Relaxed structures from a DFT study of BuSH adsorbed on amorphous SiO2 with 4.1 Si-CH3 per nm²

They can include metastable forms and reference structures, such as a clean host or a free molecule. Learned potentials proposed many of the starting structures, and made any amorphous part.

A slab (C10H34O54SSi29), relaxed in r2SCAN+rVV10 with the first 34 atoms held:
128
Lattice="12.0481 0 0 -0.1842 12.0409 0 0 0 32" pbc="T T F"
H 6.495 8.504 5
H 1.397 2.37 5.221
H 5.891 4.253 5.189
H 11.44 11.547 5.236
O 0.269 11.591 5.618
O 0.771 2.226 5.933
O 8.161 3.645 6.092
H 10.633 4.226 6.212
Si 6.606 3.958 6.436
Si 6.571 8.685 6.449
Si 0.771 0.764 6.654
O 7.192 10.182 6.744
H 2.94 4.14 6.884
Si 9.444 3.98 7.027
O 5.941 2.668 7.147
O 7.549 7.546 7.092
O 5.076 8.57 7.086
O 2.237 0.405 7.21
O 6.488 5.182 7.481
O 9.145 0.083 7.704
O 11.695 0.874 7.784
O 9.067 5.368 7.81
O 3.884 10.753 7.875
O 9.703 2.679 7.951
Si 7.654 6.183 7.968
Si 7.948 10.878 8
Si 3.326 0.06 8.346
Si 10.2 1.178 8.301
Si 4.285 9.267 8.312
O 8.806 9.659 8.647
O 2.967 8.441 8.835
O 6.863 11.426 9.101
O 5.329 9.28 9.562
O 2.308 11.819 9.685
Si 2.993 4.303 8.333
O 2.979 5.896 8.484
O 4.467 1.165 8.659
Si 5.354 2.519 8.664
O 4.362 3.745 8.986
O 1.773 3.613 9.154
O 7.337 6.452 9.531
Si 2.843 7.031 9.595
O 6.511 2.625 9.809
O 10.338 1.093 9.902
Si 9.226 9.488 10.205
O 1.416 6.815 10.34
O 10.702 10.057 10.447
O 11.707 3.28 10.585
O 4.145 7.026 10.582
Si 1.279 3.339 10.674
O 9.045 7.977 10.715
Si 7.107 11.457 10.709
O 9.011 3.147 10.821
Si 10.437 2.342 10.933
Si 4.98 8.397 10.914
Si 7.566 2.41 11.022
Si 7.707 7.09 10.968
Si 2.033 0.317 11.134
O 7.924 0.844 11.059
O 8.205 10.358 11.093
O 1.97 1.953 11.209
O 0.353 11.844 11.382
O 6.422 7.961 11.511
O 1.682 4.593 11.657
O 5.887 11.222 11.741
Si 1.192 6.154 11.816
O 3.964 9.253 11.836
Si 11.45 10.611 11.768
O 8.062 6.008 12.091
O 0.298 9.349 12.229
O 2.821 11.68 12.246
O 10.732 1.783 12.408
O 7.027 2.724 12.526
O 11.758 6.172 12.478
O 1.977 7.226 12.776
Si 3.392 10.31 12.926
O 10.404 11.213 12.872
H 10.384 4.306 13.176
H 3.891 4.82 13.21
H 8.88 3.478 13.283
Si 1.172 8.549 13.336
Si 6.008 11.185 13.401
Si 10.3 0.672 13.506
Si 8.584 5.869 13.643
H 2.481 2.634 13.734
H 7.133 9.08 13.7
H 8.336 10.357 13.705
O 8.736 0.985 13.838
C 9.461 4.25 13.755
O 6.195 0.669 13.925
Si 7.326 1.821 13.891
O 2.266 9.604 13.857
O 4.586 10.632 13.939
H 4.198 2.311 14.006
Si 11.349 6.629 14.033
O 9.764 6.973 13.991
C 7.337 10.096 14.04
C 3.318 2.813 14.411
O 0.109 8.009 14.42
S 3.634 4.607 14.512
H 6.329 5.496 14.566
H 6.806 7.187 14.678
H 0.315 0.765 14.816
H 9.715 3.951 14.77
C 7.167 6.161 14.782
H 11.956 4.366 14.887
H 2.378 0.381 15.019
C 11.298 0.856 15.037
H 7.311 10.102 15.132
C 11.919 5.382 15.277
C 7.078 2.773 15.442
H 6.125 3.306 15.387
H 11.128 1.829 15.503
H 4.009 0.401 15.624
H 0.882 5.655 15.583
H 7.85 3.493 15.693
H 11.044 0.081 15.762
C 3 0.762 15.837
C 3.003 2.286 15.804
H 7.455 6.018 15.825
H 2.032 2.677 16.13
H 11.285 5.388 16.167
H 7.006 2.046 16.255
H 3.744 2.66 16.52
H 2.34 11.147 17.149
C 2.51 0.197 17.161
H 1.487 0.518 17.371
H 3.14 0.534 17.988

A slab (C10H34O54SSi29), relaxed in r2SCAN+rVV10 with the first 34 atoms held:
128
Lattice="12.0481 0 0 -0.1842 12.0409 0 0 0 32" pbc="T T F"
H 6.495 8.504 5
H 1.397 2.37 5.221
H 5.891 4.253 5.189
H 11.44 11.547 5.236
O 0.269 11.591 5.618
O 0.771 2.226 5.933
O 8.161 3.645 6.092
H 10.633 4.226 6.212
Si 6.606 3.958 6.436
Si 6.571 8.685 6.449
Si 0.771 0.764 6.654
O 7.192 10.182 6.744
H 2.94 4.14 6.884
Si 9.444 3.98 7.027
O 5.941 2.668 7.147
O 7.549 7.546 7.092
O 5.076 8.57 7.086
O 2.237 0.405 7.21
O 6.488 5.182 7.481
O 9.145 0.083 7.704
O 11.695 0.874 7.784
O 9.067 5.368 7.81
O 3.884 10.753 7.875
O 9.703 2.679 7.951
Si 7.654 6.183 7.968
Si 7.948 10.878 8
Si 3.326 0.06 8.346
Si 10.2 1.178 8.301
Si 4.285 9.267 8.312
O 8.806 9.659 8.647
O 2.967 8.441 8.835
O 6.863 11.426 9.101
O 5.329 9.28 9.562
O 2.308 11.819 9.685
Si 2.996 4.304 8.334
O 2.989 5.898 8.479
O 4.469 1.165 8.659
Si 5.356 2.518 8.665
O 4.365 3.744 8.986
O 1.778 3.623 9.165
O 7.331 6.454 9.528
Si 2.846 7.03 9.592
O 6.514 2.624 9.81
O 10.334 1.086 9.902
Si 9.224 9.486 10.205
O 1.414 6.814 10.328
O 10.702 10.049 10.447
O 11.71 3.27 10.583
O 4.143 7.029 10.582
Si 1.28 3.337 10.683
O 9.043 7.974 10.715
Si 7.105 11.455 10.71
O 9.017 3.14 10.821
Si 10.44 2.332 10.935
Si 4.982 8.395 10.914
Si 7.57 2.408 11.023
Si 7.705 7.088 10.964
Si 2.027 0.319 11.132
O 7.92 0.841 11.064
O 8.202 10.355 11.093
O 1.976 1.954 11.216
O 0.342 11.854 11.363
O 6.423 7.958 11.512
O 1.663 4.596 11.671
O 5.883 11.22 11.742
Si 1.173 6.158 11.8
O 3.976 9.249 11.849
Si 11.452 10.614 11.761
O 8.061 5.993 12.075
O 0.321 9.362 12.215
O 2.803 11.668 12.247
O 10.737 1.774 12.409
O 7.042 2.728 12.53
O 11.735 6.189 12.458
O 1.96 7.215 12.775
Si 3.384 10.307 12.928
O 10.408 11.204 12.87
H 10.403 4.31 13.163
H 8.906 3.469 13.266
Si 1.168 8.55 13.33
Si 6.001 11.193 13.401
Si 10.316 0.662 13.514
Si 8.584 5.854 13.624
C 9.48 4.245 13.74
H 7.105 9.077 13.715
H 8.319 10.345 13.709
O 8.748 0.975 13.837
O 6.198 0.678 13.92
Si 7.343 1.815 13.889
O 2.276 9.58 13.864
O 4.569 10.661 13.944
Si 11.328 6.643 14.013
O 9.741 6.977 13.98
C 7.318 10.094 14.047
H 4.303 4.726 14.083
H 2.582 4.972 14.132
H 4.099 2.225 14.332
H 2.348 2.42 14.265
O 0.088 8.019 14.404
H 6.336 5.434 14.504
H 6.764 7.136 14.636
C 7.148 6.12 14.748
H 9.732 3.945 14.755
H -0.018 4.397 14.849
C 3.467 4.905 14.771
H 3.814 7.049 14.822
H 0.33 0.673 14.86
C 3.209 2.399 14.939
C 11.313 0.838 15.042
H 7.294 10.111 15.14
C 11.89 5.395 15.264
H 3.744 0.101 15.384
C 7.111 2.757 15.449
H 6.134 3.243 15.434
H 11.197 1.833 15.477
C 3.674 6.217 15.514
H 7.862 3.507 15.676
C 3.319 3.709 15.703
H 0.796 5.73 15.671
H 11.001 0.108 15.792
H 7.414 5.98 15.797
S 3.045 0.996 16.1
H 11.19 5.321 16.098
H 4.553 6.166 16.161
H 2.818 6.455 16.151
H 7.091 2.028 16.262
H 2.434 3.843 16.337
H 4.171 3.657 16.389

A slab (C10H34O54SSi29), relaxed in r2SCAN+rVV10 with the first 34 atoms held:
128
Lattice="12.0481 0 0 -0.1842 12.0409 0 0 0 32" pbc="T T F"
H 6.495 8.504 5
H 1.397 2.37 5.221
H 5.891 4.253 5.189
H 11.44 11.547 5.236
O 0.269 11.591 5.618
O 0.771 2.226 5.933
O 8.161 3.645 6.092
H 10.633 4.226 6.212
Si 6.606 3.958 6.436
Si 6.571 8.685 6.449
Si 0.771 0.764 6.654
O 7.192 10.182 6.744
H 2.94 4.14 6.884
Si 9.444 3.98 7.027
O 5.941 2.668 7.147
O 7.549 7.546 7.092
O 5.076 8.57 7.086
O 2.237 0.405 7.21
O 6.488 5.182 7.481
O 9.145 0.083 7.704
O 11.695 0.874 7.784
O 9.067 5.368 7.81
O 3.884 10.753 7.875
O 9.703 2.679 7.951
Si 7.654 6.183 7.968
Si 7.948 10.878 8
Si 3.326 0.06 8.346
Si 10.2 1.178 8.301
Si 4.285 9.267 8.312
O 8.806 9.659 8.647
O 2.967 8.441 8.835
O 6.863 11.426 9.101
O 5.329 9.28 9.562
O 2.308 11.819 9.685
Si 2.997 4.305 8.334
O 2.987 5.899 8.479
O 4.468 1.165 8.659
Si 5.356 2.518 8.665
O 4.366 3.745 8.986
O 1.778 3.626 9.167
O 7.329 6.455 9.527
Si 2.846 7.03 9.593
O 6.513 2.623 9.812
O 10.334 1.087 9.901
Si 9.224 9.484 10.204
O 1.415 6.817 10.331
O 10.704 10.045 10.442
O 11.71 3.271 10.583
O 4.144 7.027 10.582
Si 1.281 3.339 10.684
O 9.042 7.973 10.715
Si 7.105 11.455 10.711
O 9.017 3.141 10.82
Si 10.44 2.333 10.934
Si 4.982 8.395 10.914
Si 7.57 2.407 11.024
Si 7.705 7.085 10.964
Si 2.027 0.321 11.132
O 7.923 0.84 11.064
O 8.204 10.355 11.093
O 1.979 1.956 11.215
O 0.339 11.862 11.357
O 6.423 7.957 11.513
O 1.659 4.599 11.674
O 5.885 11.22 11.744
Si 1.167 6.161 11.8
O 3.971 9.247 11.846
Si 11.457 10.614 11.752
O 8.059 5.986 12.07
O 0.342 9.371 12.198
O 2.796 11.665 12.249
O 10.737 1.774 12.407
O 7.044 2.724 12.532
O 11.727 6.199 12.451
O 1.957 7.211 12.783
Si 3.388 10.307 12.929
O 10.411 11.199 12.863
H 10.406 4.314 13.168
H 8.914 3.464 13.275
Si 1.166 8.553 13.327
Si 6.002 11.188 13.406
Si 10.316 0.657 13.505
Si 8.577 5.851 13.623
C 9.483 4.247 13.745
H 7.115 9.074 13.707
H 8.323 10.347 13.713
O 8.754 0.975 13.844
O 6.206 0.671 13.928
Si 7.344 1.812 13.891
O 2.279 9.578 13.866
O 4.573 10.651 13.943
Si 11.319 6.654 14.009
O 9.731 6.979 13.974
C 7.322 10.09 14.046
H 4.274 4.67 14.142
H 2.528 4.903 14.134
H 3.853 2.17 14.154
H 2.118 2.368 14.27
O 0.065 8.043 14.386
H 6.328 5.426 14.513
H 6.744 7.128 14.612
C 7.138 6.118 14.74
H 0.342 0.647 14.796
H 9.736 3.955 14.761
C 3.396 4.785 14.782
H 3.694 7.161 14.819
C 3.033 2.284 14.87
H -0.016 4.418 14.855
C 11.337 0.822 15.022
H 7.294 10.096 15.139
H 2.772 0.147 15.203
C 11.904 5.421 15.261
C 7.114 2.758 15.449
H 6.117 3.204 15.45
H 11.244 1.817 15.461
H 0.818 5.769 15.646
H 7.835 3.542 15.653
C 3.219 3.568 15.674
H 11.036 0.089 15.774
C 2.967 1.058 15.769
H 7.395 6.002 15.794
S 3.579 6.272 15.82
H 11.217 5.359 16.108
H 3.915 0.913 16.294
H 7.145 2.037 16.269
H 4.086 3.466 16.337
H 2.353 3.719 16.329
H 2.18 1.162 16.521
